Relaxed structures from a DFT study of atomic B adsorbed on Ru(10-15)

They can include metastable forms and reference structures, such as a clean host or a free molecule. Learned potentials proposed many of the starting structures, and made any amorphous part.

A slab (BRu80), relaxed in rev-vdW-DF2 with the first 40 atoms held:
81
Lattice="12.5651 0 0 -1.1695 10.7792 0 0 0 20" pbc="T T F"
Ru 6.883 0.747 6
Ru 6.591 3.442 6
Ru 6.299 6.136 6
Ru 6.006 8.831 6
Ru 0.308 0.034 6.134
Ru 0.016 2.728 6.134
Ru -0.276 5.423 6.134
Ru -0.569 8.118 6.134
Ru 4.544 1.856 6.803
Ru 4.252 4.551 6.803
Ru 3.96 7.246 6.803
Ru 3.667 9.941 6.803
Ru 10.535 1.143 6.937
Ru 10.242 3.838 6.937
Ru 9.95 6.533 6.937
Ru 9.657 9.227 6.937
Ru 2.498 0.271 7.607
Ru 2.205 2.966 7.607
Ru 1.913 5.661 7.607
Ru 1.621 8.355 7.607
Ru 8.196 2.252 7.741
Ru 7.903 4.947 7.741
Ru 7.611 7.642 7.741
Ru 7.318 10.337 7.741
Ru 0.159 1.381 8.411
Ru -0.134 4.075 8.411
Ru -0.426 6.77 8.411
Ru -0.718 9.465 8.411
Ru 6.149 0.667 8.544
Ru 5.857 3.362 8.544
Ru 5.564 6.057 8.544
Ru 5.272 8.752 8.544
Ru 10.385 2.49 9.214
Ru 10.092 5.185 9.214
Ru 9.8 7.88 9.214
Ru 9.508 10.574 9.214
Ru 3.81 1.777 9.348
Ru 3.518 4.471 9.348
Ru 3.225 7.166 9.348
Ru 2.933 9.861 9.348
Ru 8.327 0.913 9.993
Ru 8.054 3.6 10.007
Ru 7.744 6.285 9.992
Ru 7.462 8.99 10.011
Ru 1.767 0.19 10.121
Ru 1.473 2.891 10.108
Ru 1.183 5.575 10.108
Ru 0.89 8.277 10.122
Ru 6 2.017 10.8
Ru 5.71 4.71 10.799
Ru 5.42 7.407 10.802
Ru 5.127 10.098 10.803
Ru 11.976 1.294 10.94
Ru 11.671 3.993 10.937
Ru 11.389 6.695 10.94
Ru 11.1 9.384 10.947
Ru 3.926 0.422 11.648
Ru 3.633 3.123 11.644
Ru 3.339 5.812 11.646
Ru 3.047 8.516 11.647
Ru 9.629 2.405 11.735
Ru 9.336 5.106 11.735
Ru 9.04 7.755 11.756
Ru 8.74 10.534 11.755
Ru 1.613 1.558 12.314
Ru 1.272 4.228 12.324
Ru 1.032 6.905 12.315
Ru 0.699 9.619 12.341
Ru 7.537 0.827 12.474
Ru 7.258 3.516 12.471
Ru 6.952 6.202 12.474
Ru 6.661 8.903 12.5
Ru 11.893 2.643 13.086
Ru 11.598 5.359 13.086
Ru 11.328 8.013 13.136
B 9.586 9.219 13.15
Ru 11.028 10.772 13.136
Ru 5.313 1.943 13.231
Ru 5.021 4.634 13.232
Ru 4.725 7.325 13.229
Ru 4.434 10.029 13.233

A slab (BRu80), relaxed in rev-vdW-DF2 with the first 40 atoms held:
81
Lattice="12.5651 0 0 -1.1695 10.7792 0 0 0 20" pbc="T T F"
Ru 6.883 0.747 6
Ru 6.591 3.442 6
Ru 6.299 6.136 6
Ru 6.006 8.831 6
Ru 0.308 0.034 6.134
Ru 0.016 2.728 6.134
Ru -0.276 5.423 6.134
Ru -0.569 8.118 6.134
Ru 4.544 1.856 6.803
Ru 4.252 4.551 6.803
Ru 3.96 7.246 6.803
Ru 3.667 9.941 6.803
Ru 10.535 1.143 6.937
Ru 10.242 3.838 6.937
Ru 9.95 6.533 6.937
Ru 9.657 9.227 6.937
Ru 2.498 0.271 7.607
Ru 2.205 2.966 7.607
Ru 1.913 5.661 7.607
Ru 1.621 8.355 7.607
Ru 8.196 2.252 7.741
Ru 7.903 4.947 7.741
Ru 7.611 7.642 7.741
Ru 7.318 10.337 7.741
Ru 0.159 1.381 8.411
Ru -0.134 4.075 8.411
Ru -0.426 6.77 8.411
Ru -0.718 9.465 8.411
Ru 6.149 0.667 8.544
Ru 5.857 3.362 8.544
Ru 5.564 6.057 8.544
Ru 5.272 8.752 8.544
Ru 10.385 2.49 9.214
Ru 10.092 5.185 9.214
Ru 9.8 7.88 9.214
Ru 9.508 10.574 9.214
Ru 3.81 1.777 9.348
Ru 3.518 4.471 9.348
Ru 3.225 7.166 9.348
Ru 2.933 9.861 9.348
Ru 8.352 0.906 10.004
Ru 8.057 3.603 10.003
Ru 7.767 6.293 10.005
Ru 7.472 8.991 10.007
Ru 1.759 0.191 10.119
Ru 1.478 2.885 10.117
Ru 1.185 5.582 10.116
Ru 0.884 8.277 10.121
Ru 6 2.014 10.803
Ru 5.706 4.71 10.795
Ru 5.415 7.406 10.803
Ru 5.125 10.1 10.816
Ru 11.968 1.297 10.933
Ru 11.674 3.994 10.935
Ru 11.381 6.691 10.936
Ru 11.068 9.378 10.902
Ru 3.935 0.453 11.635
Ru 3.064 8.487 11.634
Ru 9.624 2.413 11.741
Ru 3.637 3.11 11.654
Ru 9.342 5.099 11.738
Ru 3.341 5.827 11.653
Ru 9.035 7.793 11.749
Ru 8.742 10.493 11.751
Ru 1.558 1.554 12.332
Ru 1.287 4.229 12.323
Ru 0.979 6.9 12.331
Ru 0.698 9.619 12.402
Ru 7.587 0.848 12.463
Ru 7.257 3.516 12.469
Ru 6.965 6.211 12.468
Ru 6.71 8.884 12.467
Ru 11.884 2.654 13.079
Ru 11.597 5.349 13.082
Ru 11.285 8.038 13.075
Ru 10.99 10.738 13.072
Ru 5.344 1.965 13.245
Ru 5.028 4.636 13.231
Ru 4.763 7.311 13.245
B 2.484 9.81 13.327
Ru 4.483 10.031 13.307
